Relaxed point defects in Al2SiBeN4 (I-4)

Each is one defect in a periodic cell, named by the atoms that it adds and removes. Nearby atoms may have rearranged, and its site needn't be the most stable one. Unless it was free, the lattice is the bulk crystal's, which may come from another functional.

One interstitial Cl atom (Al24Be12ClN48Si12, charge -1), loosely relaxed in r2SCAN:
97
Lattice="-6.337 -6.337 -4.1943 6.337 -6.337 -4.1943 4.2247 -4.2247 8.3885" pbc="T T T"
N 1.141 -11.581 -7.353
Al 0.008 -10.537 -6.304
N -3.2 -9.401 -5.257
N 1.055 -9.401 -5.254
N 1.033 -13.626 -5.231
Al 2.103 -14.773 -4.197
Si 0.018 -12.637 -4.188
Al 2.139 -10.528 -4.191
Si -0.004 -8.454 -4.22
Si 4.221 -8.433 -4.188
Al -2.137 -6.349 -4.173
N -0.962 -9.55 -3.254
N 3.252 -13.686 -3.196
N 0.993 -11.593 -3.165
N -3.353 -7.441 -3.224
N 0.942 -7.373 -3.227
N 5.201 -7.411 -3.168
N -0.97 -5.232 -3.187
N 3.302 -5.249 -3.202
N 3.128 -9.309 -3.132
Cl 4.848 -11.124 -2.641
Al -2.235 -8.606 -2.273
Be -0.05 -6.378 -2.205
Al 2.163 -4.213 -2.152
Al 2.141 -12.609 -2.105
Be 0.008 -10.498 -2.088
Al 6.319 -8.448 -2.087
Al 2.026 -8.318 -2.069
Be -4.245 -6.345 -2.119
Be 4.25 -6.343 -2.113
Al -2.11 -4.218 -2.112
Be 3.85 -10.051 -1.659
N -1.213 -7.471 -1.434
N -3.125 -5.37 -1.052
N 1.213 -5.392 -1.144
N 5.32 -5.374 -1.07
N 3.169 -15.715 -1.041
N 1.104 -13.765 -1.028
N -1.053 -11.456 -1.011
N 1.039 -9.477 -0.986
N 3.197 -7.277 -1.033
N -1.087 -3.128 -1.004
N 3.017 -11.436 -0.903
N 5.285 -9.4 -0.832
Si -2.076 -6.537 -0.231
Al 0.034 -4.412 -0.063
Al 4.222 -4.245 -0.073
Al 4.218 -16.88 0.002
Si 2.137 -14.749 -0.015
Al 0.009 -12.622 0.013
Al 4.216 -12.608 0.004
Si -2.097 -10.492 0.008
Si 6.325 -10.512 0.04
Al -0.042 -8.176 -0.017
Si 2.164 -6.331 0.017
Si 2.04 -2.131 -0.05
Si 2.017 -10.464 0.099
Al 4.202 -8.324 0.159
N -0.489 -6.324 0.376
N 3.081 -13.713 1.035
N -1.149 -9.424 1.021
N 3.103 -5.248 1.037
N 1.098 -3.191 1.004
N 5.376 -11.57 1.053
N 1.086 -11.539 1.099
N 3.095 -9.519 1.109
N 7.319 -9.494 1.063
N 1.431 -7.447 1.133
N 5.394 -7.266 1.11
Be 6.352 -12.656 2.089
Be 2.091 -12.63 2.104
Al 4.232 -10.554 2.127
Al -0.048 -10.483 2.114
Al 8.477 -10.528 2.099
Be -2.102 -8.396 2.078
Be 6.357 -8.395 2.121
Al 0.124 -6.449 2.09
Al 4.232 -6.248 2.144
Be 2.078 -4.229 2.094
Be 2.204 -8.452 2.166
N 7.443 -11.688 3.134
N 3.176 -11.701 3.164
N 1.03 -9.396 3.198
N 5.278 -9.384 3.161
N -1.036 -7.451 3.185
N 3.234 -7.428 3.208
N 1.011 -5.166 3.174
N 3.14 -3.279 3.15
Al 6.36 -10.545 4.169
Si -0.003 -8.424 4.211
Si 4.246 -8.419 4.205
Al 2.123 -6.293 4.213
N 0.973 -7.386 5.233
N 5.214 -7.391 5.23
N 3.281 -5.221 5.235
Be 4.223 -6.326 6.292
N 5.252 -5.352 7.327

One interstitial Cl atom (Al24Be12ClN48Si12, charge +1), loosely relaxed in r2SCAN:
97
Lattice="-6.337 -6.337 -4.1943 6.337 -6.337 -4.1943 4.2247 -4.2247 8.3885" pbc="T T T"
N 1.176 -11.59 -7.354
Al -0.014 -10.589 -6.302
N 1.008 -9.408 -5.292
N 1.087 -13.571 -5.23
N -3.2 -9.419 -5.24
Al 2.06 -10.589 -4.295
Si 4.227 -8.331 -4.33
Si 0.005 -12.654 -4.192
Si -4.224 -8.446 -4.212
Si -0.007 -8.444 -4.233
N 3.036 -9.281 -3.443
N 3.268 -13.716 -3.178
N 0.988 -11.631 -3.167
N -0.951 -9.496 -3.195
N -3.252 -7.42 -3.176
N 0.926 -7.366 -3.206
N 5.203 -7.345 -3.218
N 3.24 -5.263 -3.172
N -0.967 -5.247 -3.177
Al 2.039 -12.77 -2.12
Be 4.173 -11.402 -2.11
Be 0.022 -10.556 -2.121
Cl 4.292 -9.563 -2.062
Al -2.104 -8.479 -2.141
Al 2.043 -8.358 -2.122
Al 6.416 -8.333 -2.121
Be -4.19 -6.323 -2.113
Be -0.012 -6.322 -2.136
Be 4.216 -6.309 -2.119
Al -2.091 -4.217 -2.109
Al 2.098 -4.226 -2.107
N 1.122 -9.604 -1.074
N -1.056 -7.352 -1.094
N -3.106 -5.378 -1.05
N 3.182 -15.707 -1.035
N 3.099 -11.73 -0.987
N -1.055 -11.497 -1.037
N 3.143 -7.255 -1.039
N 1.054 -5.358 -1.035
N 5.3 -5.38 -1.039
N -1.078 -3.063 -1.038
N 5.584 -9.358 -0.749
Si -2.098 -6.421 -0.078
Si 2.123 -10.583 -0.019
Si -2.089 -10.541 -0.008
Al 0.029 -8.464 -0.023
Al -4.216 -8.444 -0.026
Si 2.111 -6.305 -0.007
Al -0.012 -4.215 0.007
Al 4.222 -4.225 -0.022
Al 4.249 -12.76 0.081
Si 6.44 -10.576 0.095
Al 4.222 -8.347 0.093
N 1.152 -11.593 1.02
N 5.381 -11.598 1.028
N -1.126 -9.506 1.027
N 3.102 -9.545 0.994
N 1.187 -7.394 1.013
N -1.083 -5.474 0.983
N 3.07 -5.276 1.035
N 1.133 -3.132 1.038
N 3.058 -13.783 1.063
N 7.375 -9.494 1.077
N 5.39 -7.302 1.085
Be 2.104 -12.678 2.094
Be 6.346 -12.666 2.072
Al 0.019 -10.553 2.083
Al 4.225 -10.563 2.083
Al 8.521 -10.504 2.083
Be 2.131 -8.455 2.084
Be -2.086 -8.437 2.093
Be 6.334 -8.44 2.113
Al 0.085 -6.407 2.117
Al 4.226 -6.283 2.114
Be 2.116 -4.21 2.098
N 3.178 -11.706 3.13
N 7.418 -11.62 3.06
N 1.056 -9.411 3.147
N 5.244 -9.401 3.129
N 3.195 -7.466 3.141
N 3.197 -3.255 3.147
N -1.008 -7.488 3.172
N 7.38 -7.513 3.175
N 1.05 -5.193 3.171
Al 6.327 -10.536 4.15
Al 2.122 -10.562 4.181
Al -2.076 -10.518 4.163
Si 0.036 -8.455 4.198
Si 8.441 -8.455 4.2
Si 4.222 -8.439 4.176
Al 2.144 -6.333 4.207
Al 6.331 -6.332 4.194
N 0.986 -7.406 5.229
N 5.185 -7.41 5.218
N 3.292 -5.243 5.223
Be 4.253 -6.325 6.274
N 5.314 -5.357 7.336

One interstitial Cl atom (Al24Be12ClN48Si12, charge +3), loosely relaxed in r2SCAN:
97
Lattice="-6.337 -6.337 -4.1943 6.337 -6.337 -4.1943 4.2247 -4.2247 8.3885" pbc="T T T"
Cl 1.127 -11.628 -7.341
Al -0.255 -10.355 -6.116
N 1.236 -13.7 -5.832
N -3.169 -9.406 -5.284
N 1.034 -9.405 -5.251
N 1.003 -13.6 -4.584
Si 4.132 -8.48 -4.264
Si -4.182 -8.444 -4.253
Al 2.089 -10.582 -4.228
Si 0.018 -8.411 -4.202
N -3.099 -7.439 -3.291
N -0.943 -9.485 -3.191
N 3.22 -9.504 -3.202
N 0.969 -7.394 -3.174
N 5.081 -7.421 -3.247
N -0.951 -5.248 -3.188
N 3.263 -5.244 -3.201
N 3.363 -13.656 -3.108
N 0.942 -11.603 -3.137
Al 6.206 -8.508 -2.301
Al 2.13 -12.649 -2.1
Be -0.012 -10.5 -2.066
Be 4.204 -10.538 -2.129
Al -2.036 -8.465 -2.107
Al 2.105 -8.439 -2.118
Be -3.728 -6.578 -2.1
Be 0.019 -6.319 -2.124
Be 4.161 -6.334 -2.133
Al -2.086 -4.223 -2.138
Al 2.118 -4.209 -2.145
N 3.126 -15.73 -1.103
N 3.158 -11.492 -1.062
N 5.306 -9.519 -1.06
N 3.14 -7.28 -1.066
N -3.123 -5.408 -1.068
N 1.091 -5.348 -1.079
N -1.096 -3.056 -1.079
N -1.087 -11.493 -1.038
N 1.076 -9.575 -1.049
N -1.048 -7.284 -1.05
N 5.25 -5.371 -0.998
Al 0.014 -4.204 -0.081
Al 0.001 -12.651 -0.029
Al 4.238 -12.628 -0.038
Si -2.086 -10.529 0.005
Si 2.119 -10.536 -0.024
Si 6.331 -10.511 -0.039
Al 0.027 -8.421 -0.007
Al 4.191 -8.414 -0.008
Si -2.044 -6.318 0.007
Si 2.111 -6.308 -0.031
Al 4.152 -4.187 0.036
Al -4.053 -8.504 0.196
Si 6.095 -6.223 0.247
N 3.067 -13.722 0.965
N 1.155 -11.579 1.004
N 5.38 -11.565 0.985
N -1.124 -9.493 1.03
N 3.078 -9.505 1.013
N 7.273 -9.487 1.025
N 1.161 -7.335 1.016
N 3.039 -5.264 1.041
N -1.122 -5.229 0.998
N 1.165 -3.126 0.972
N 5.224 -7.35 1.149
Be 2.098 -12.622 2.043
Al 0.018 -10.545 2.049
Be 2.158 -8.409 2.033
Al 0.039 -6.236 2.029
Be 6.306 -12.636 2.051
Al 8.377 -10.556 2.062
Al 4.248 -10.533 2.053
Be -2.05 -8.419 2.077
Be 6.294 -8.419 2.124
Be 2.103 -4.178 2.092
Al 4.124 -6.282 2.164
N 3.235 -11.711 3.092
N 7.359 -11.705 3.108
N 1.078 -9.403 3.101
N 5.249 -9.392 3.144
N 7.409 -7.459 3.123
N -0.992 -7.414 3.099
N 1.048 -5.129 3.143
N 3.144 -7.456 3.185
N 3.211 -3.214 3.168
Si 0.229 -8.212 3.938
Al 2.212 -10.54 4.104
Si 8.429 -8.434 4.147
Al 6.317 -10.54 4.172
Si 4.224 -8.423 4.174
Al 2.136 -6.253 4.194
N 0.99 -7.376 5.199
N 5.191 -7.388 5.2
N 3.265 -5.208 5.239
Be 4.233 -6.351 6.227
N 5.334 -5.365 7.312
Al 4.003 -4.421 8.119

One interstitial Cl atom (Al24Be12ClN48Si12, charge +5), loosely relaxed in r2SCAN:
97
Lattice="-6.337 -6.337 -4.1943 6.337 -6.337 -4.1943 4.2247 -4.2247 8.3885" pbc="T T T"
Cl 1.123 -11.55 -7.249
N -1.02 -11.53 -6.134
N -3.196 -9.397 -5.251
N 1.065 -13.69 -5.209
N 1.125 -9.368 -5.107
N -0.985 -11.568 -4.99
Al 2.145 -10.613 -4.203
Si 4.223 -8.54 -4.234
Al -2.068 -6.381 -4.208
Al -2.275 -10.351 -3.979
Si 0.082 -8.451 -4.016
N 3.278 -13.733 -3.158
N 3.266 -9.519 -3.179
N 5.173 -7.487 -3.179
N -0.929 -5.309 -3.195
N 3.245 -5.274 -3.21
N 0.987 -11.653 -3.149
N -0.938 -9.478 -3.088
N -3.215 -7.446 -3.149
N 1.014 -7.386 -3.085
Be 3.977 -6.582 -2.389
Al 2.134 -12.703 -2.099
Be 4.239 -10.557 -2.149
Al 2.14 -8.499 -2.085
Al 6.341 -8.509 -2.095
Be 0.037 -6.326 -2.066
Al -2.054 -4.288 -2.12
Al 2.101 -4.239 -2.116
Be 0.011 -10.58 -2.039
Al -2.074 -8.431 -2.017
Be -4.006 -6.55 -1.905
N 3.15 -15.758 -1.075
N -1.057 -11.545 -1.056
N 3.128 -11.494 -1.125
N 3.204 -7.297 -1.093
N -1.054 -3.114 -1.068
N 1.086 -9.612 -1.044
N 5.308 -9.644 -1.034
N -1.031 -7.295 -1.011
N -3.109 -5.417 -1.032
N 1.104 -5.367 -1.038
Al 4.24 -12.67 -0.332
Si -2.073 -10.581 -0.011
Si 2.115 -10.575 -0.028
Si 6.336 -10.615 -0.02
Al 0.041 -8.456 -0.003
Al 4.237 -8.474 -0.049
Si -2.062 -6.351 0.025
Si 2.149 -6.336 -0.047
Al 0.026 -4.231 -0.016
Si 2.095 -2.099 0.004
Si 6.538 -6.538 0.207
N 3.036 -13.655 0.882
N 5.286 -11.739 1.03
N 1.134 -11.599 1.007
N 7.271 -9.588 1.035
N -1.123 -9.532 1.01
N 3.091 -9.531 0.987
N 1.222 -7.384 0.99
N 5.358 -7.405 1.02
N -1.116 -5.295 1.034
N 3.102 -5.321 1.024
N 1.168 -3.153 1.034
Al 4.243 -13.064 2.026
Be 1.923 -12.669 2.021
Be -2.073 -8.496 2.023
Be 2.185 -8.439 2.027
Al 0.097 -6.307 1.999
Be 6.55 -12.704 2.136
Al 0.001 -10.563 2.064
Al 8.457 -10.588 2.057
Al 4.229 -10.477 2.059
Be 6.356 -8.516 2.118
Al 4.238 -6.346 2.098
Be 2.107 -4.22 2.125
N -0.942 -7.495 3.039
N 3.292 -11.803 3.118
N 7.457 -11.722 3.149
N 1.109 -9.457 3.11
N 5.276 -9.432 3.135
N 3.218 -7.504 3.134
N 7.403 -7.509 3.113
N 1.057 -5.217 3.166
N 3.21 -3.285 3.153
Si 0.236 -8.29 3.978
Si 8.443 -8.46 4.132
Al 6.316 -10.593 4.153
Si 4.244 -8.464 4.18
Al 6.333 -6.359 4.166
Al 2.205 -6.319 4.171
Al 2.153 -2.204 4.235
N 1.048 -7.41 5.205
N 5.204 -7.432 5.208
N 3.303 -5.263 5.23
Be 4.245 -6.38 6.245
N 5.325 -5.377 7.334
Al 4.069 -4.388 8.209

One interstitial Cl atom (Al24Be12ClN48Si12, atomic moments summing to 0.4 μB), loosely relaxed in r2SCAN:
97
Lattice="-6.337 -6.337 -4.1943 6.337 -6.337 -4.1943 4.2247 -4.2247 8.3885" pbc="T T T"
N 1.174 -11.601 -7.352
Al -0.01 -10.578 -6.314
N 1.007 -9.412 -5.287
N 1.093 -13.565 -5.227
N -3.2 -9.421 -5.244
Al 2.071 -10.586 -4.284
Si 4.221 -8.342 -4.318
Si 0.005 -12.647 -4.194
Si -0.006 -8.445 -4.235
N 3.033 -9.278 -3.444
N 3.267 -13.718 -3.182
N 0.98 -11.622 -3.172
N -0.953 -9.496 -3.2
N -3.253 -7.424 -3.178
N 0.927 -7.367 -3.207
N 5.2 -7.351 -3.211
N 3.246 -5.26 -3.177
N -0.969 -5.246 -3.177
Al 2.045 -12.75 -2.129
Be 0.022 -10.552 -2.119
Al -2.106 -8.481 -2.142
Al 2.053 -8.367 -2.125
Al 6.422 -8.322 -2.122
Be -4.197 -6.319 -2.108
Be -0.014 -6.328 -2.138
Be 4.217 -6.307 -2.119
Al -2.098 -4.215 -2.108
Al 2.103 -4.227 -2.113
Be 4.31 -11.447 -1.978
Cl 4.337 -9.588 -2.029
N 1.112 -9.591 -1.068
N -1.063 -7.357 -1.106
N -3.12 -5.375 -1.064
N 3.175 -15.718 -1.041
N 3.041 -11.728 -0.978
N -1.056 -11.497 -1.034
N 3.137 -7.257 -1.036
N 1.062 -5.356 -1.045
N 5.301 -5.375 -1.048
N -1.077 -3.06 -1.044
N 5.603 -9.306 -0.727
Si -2.104 -6.409 -0.086
Al 0.001 -12.67 -0.006
Al 4.277 -12.716 0.031
Si 2.11 -10.592 -0.023
Si -2.092 -10.541 -0.007
Al -4.22 -8.449 -0.02
Al 0.023 -8.446 -0.017
Si 2.099 -6.306 0.001
Al -0.015 -4.223 -0.005
Al 4.223 -4.226 -0.026
Si 2.112 -2.112 -0.019
Si 6.411 -10.603 0.065
Al 4.214 -8.335 0.099
N -1.078 -5.474 0.922
N 3.074 -13.772 1.042
N 1.138 -11.593 1.032
N -1.125 -9.511 1.023
N 3.098 -9.545 0.99
N 1.171 -7.378 1.034
N 3.073 -5.276 1.031
N 1.129 -3.134 1.035
N 5.386 -11.599 1.067
N 7.363 -9.508 1.063
N 5.386 -7.289 1.089
Be 2.109 -12.677 2.082
Be 6.338 -12.663 2.08
Al 0.013 -10.552 2.088
Al 4.221 -10.563 2.084
Al 8.509 -10.51 2.076
Be -2.089 -8.451 2.091
Be 2.119 -8.448 2.083
Be 6.339 -8.445 2.109
Al 0.032 -6.36 2.142
Al 4.222 -6.28 2.118
Be 2.123 -4.217 2.102
N 3.176 -11.707 3.131
N 7.419 -11.623 3.066
N 1.064 -9.421 3.149
N 5.241 -9.401 3.131
N 3.198 -7.47 3.144
N 3.198 -3.253 3.145
N -1.012 -7.541 3.164
N 7.38 -7.517 3.162
N 1.087 -5.189 3.168
Al 6.328 -10.537 4.147
Al 2.123 -10.568 4.183
Al -2.084 -10.522 4.164
Si 0.032 -8.468 4.194
Si 4.224 -8.441 4.177
Si 8.449 -8.448 4.189
Al 2.146 -6.334 4.203
N 0.983 -7.41 5.222
N 5.187 -7.409 5.217
N 3.292 -5.246 5.225
Be 4.247 -6.324 6.277
N 5.311 -5.359 7.34

One interstitial Cl atom (Al24Be12ClN48Si12, charge +2, atomic moments summing to 0.8 μB), loosely relaxed in r2SCAN:
97
Lattice="-6.337 -6.337 -4.1943 6.337 -6.337 -4.1943 4.2247 -4.2247 8.3885" pbc="T T T"
Cl 1.104 -11.63 -7.316
Al -0.26 -10.328 -6.117
N 1.385 -13.928 -5.687
N -3.175 -9.392 -5.3
N 1.031 -9.385 -5.245
N 0.959 -13.476 -4.478
Si -4.199 -8.449 -4.258
Al 2.079 -10.56 -4.204
Si 4.166 -8.476 -4.239
Si 0.007 -8.403 -4.191
N -3.143 -7.432 -3.278
N 3.324 -13.688 -3.157
N -0.963 -9.459 -3.182
N 3.232 -9.489 -3.193
N 0.972 -7.388 -3.176
N 5.145 -7.439 -3.203
N -0.961 -5.249 -3.188
N 3.276 -5.248 -3.205
N 0.918 -11.491 -3.061
Al 6.327 -8.534 -2.251
Al 2.101 -12.656 -2.149
Be 4.211 -10.534 -2.131
Al -2.074 -8.461 -2.1
Al 2.111 -8.43 -2.114
Be -3.833 -6.574 -2.062
Be 0.012 -6.326 -2.127
Be 4.191 -6.327 -2.12
Al -2.104 -4.226 -2.133
Al 2.125 -4.218 -2.148
Be 0.001 -10.472 -2.042
N 3.135 -15.735 -1.098
N 3.151 -11.498 -1.08
N 5.315 -9.541 -1.065
N -1.065 -7.279 -1.056
N 3.154 -7.277 -1.068
N -3.145 -5.388 -1.056
N 1.092 -5.369 -1.095
N -1.094 -3.063 -1.082
N -1.072 -11.507 -1.028
N 1.079 -9.54 -1.026
N 5.214 -5.307 -0.993
Si 2.099 -14.769 -0.056
Al 4.227 -12.629 -0.056
Al 0.012 -4.224 -0.097
Al 0.015 -12.66 -0.037
Si -2.078 -10.546 0.006
Si 2.122 -10.532 -0.037
Si 6.337 -10.524 -0.035
Al -4.142 -8.495 0.033
Al 0.012 -8.411 -0.004
Al 4.228 -8.401 -0.019
Si -2.075 -6.325 0.001
Si 2.119 -6.312 -0.037
Al 4.132 -4.154 0.042
Si 6.112 -6.113 0.251
N 1.173 -3.182 0.915
N 3.064 -13.711 0.957
N 1.159 -11.573 0.998
N 5.376 -11.58 0.985
N -1.127 -9.497 1.031
N 3.095 -9.502 0.999
N 7.282 -9.514 1.013
N 1.161 -7.333 1.014
N 3.046 -5.274 1.035
N -1.131 -5.243 0.989
N 5.243 -7.312 1.129
Be 2.092 -12.616 2.038
Al 0.018 -10.546 2.045
Al 4.248 -10.536 2.048
Al 8.39 -10.546 2.049
Be -2.084 -8.428 2.049
Be 2.163 -8.409 2.025
Al 0.032 -6.241 2.023
Be 6.31 -12.637 2.059
Be 6.313 -8.412 2.084
Be 2.118 -4.198 2.077
Al 4.137 -6.282 2.162
N 3.226 -11.701 3.097
N 7.389 -11.701 3.123
N 1.072 -9.4 3.099
N 5.254 -9.397 3.136
N 7.413 -7.469 3.112
N -1.004 -7.422 3.089
N 1.046 -5.148 3.139
N 3.147 -7.461 3.181
N 3.243 -3.286 3.153
Si 0.205 -8.224 3.946
Al 2.183 -10.546 4.119
Al 6.329 -10.54 4.168
Si 4.226 -8.431 4.17
Al 2.139 -6.259 4.194
N 0.981 -7.377 5.195
N 5.198 -7.401 5.195
N 3.274 -5.226 5.246
Be 4.232 -6.358 6.226
N 5.328 -5.366 7.299
Al 4.015 -4.422 8.133

One interstitial Cl atom (Al24Be12ClN48Si12, charge +4, atomic moments summing to 0.7 μB), loosely relaxed in r2SCAN:
97
Lattice="-6.337 -6.337 -4.1943 6.337 -6.337 -4.1943 4.2247 -4.2247 8.3885" pbc="T T T"
Cl 1.105 -11.532 -7.241
N -1.059 -11.53 -6.057
N -3.183 -9.408 -5.251
N 1.058 -13.686 -5.204
N 1.132 -9.36 -5.103
N -0.975 -11.634 -4.867
Al 2.136 -10.616 -4.191
Si 4.225 -8.539 -4.24
Al -2.07 -6.389 -4.214
Al -2.208 -10.402 -4.018
Si 0.084 -8.446 -4.012
N 3.276 -13.731 -3.153
N 3.268 -9.518 -3.183
N 5.174 -7.503 -3.194
N -0.935 -5.313 -3.198
N 3.239 -5.278 -3.233
N 0.992 -11.655 -3.135
N -0.937 -9.457 -3.076
N -3.22 -7.442 -3.149
N 1.021 -7.379 -3.086
Be 4.036 -6.536 -2.379
Al 2.123 -12.7 -2.1
Be 4.235 -10.551 -2.149
Al 2.155 -8.484 -2.087
Al 6.345 -8.501 -2.095
Be 0.04 -6.326 -2.067
Al -2.061 -4.292 -2.124
Al 2.117 -4.246 -2.124
Be 0.018 -10.574 -2.048
Al -2.079 -8.433 -2.021
Be -4.023 -6.55 -1.9
N 3.156 -15.761 -1.077
N -1.061 -11.541 -1.058
N 3.132 -11.479 -1.137
N 3.216 -7.29 -1.088
N -1.056 -3.121 -1.077
N 1.092 -9.599 -1.046
N 5.312 -9.643 -1.032
N -1.035 -7.291 -1.011
N -3.114 -5.416 -1.03
N 1.11 -5.367 -1.041
Al 4.229 -12.66 -0.33
Si -2.076 -10.575 -0.014
Si 2.115 -10.572 -0.036
Si 6.339 -10.616 -0.018
Al 0.039 -8.453 -0.007
Al 4.248 -8.468 -0.036
Si -2.067 -6.352 0.026
Si 2.158 -6.331 -0.041
Al 0.03 -4.23 -0.021
Si 2.107 -2.112 0.001
Si 6.477 -6.485 0.17
N 3.034 -13.617 0.836
N 5.29 -11.743 1.029
N 1.127 -11.594 0.999
N 7.273 -9.591 1.036
N -1.123 -9.53 1.009
N 3.093 -9.538 0.987
N 1.222 -7.385 0.988
N -1.116 -5.294 1.029
N 3.093 -5.31 1.038
N 1.167 -3.154 1.032
N 5.372 -7.425 1.051
Al 4.227 -13.119 2.025
Be 1.925 -12.676 1.994
Be -2.077 -8.493 2.024
Be 2.184 -8.446 2.027
Al 0.096 -6.307 1.998
Be 6.537 -12.697 2.129
Al -0.002 -10.565 2.061
Al 8.459 -10.585 2.056
Al 4.231 -10.496 2.057
Be 6.34 -8.503 2.11
Al 4.238 -6.35 2.095
Be 2.117 -4.226 2.115
N -0.944 -7.489 3.037
N 3.295 -11.812 3.115
N 7.458 -11.725 3.139
N 1.106 -9.458 3.108
N 5.266 -9.444 3.135
N 3.214 -7.507 3.136
N 7.4 -7.513 3.113
N 1.056 -5.219 3.164
N 3.203 -3.278 3.16
Si 0.225 -8.296 3.98
Al 6.325 -10.591 4.148
Si 8.448 -8.457 4.134
Si 4.243 -8.47 4.177
Al 6.332 -6.361 4.156
Al 2.203 -6.319 4.17
Al 2.138 -2.189 4.234
N 1.045 -7.412 5.202
N 5.206 -7.437 5.206
N 3.305 -5.264 5.227
Be 4.246 -6.384 6.243
N 5.328 -5.381 7.336
Al 4.071 -4.388 8.22
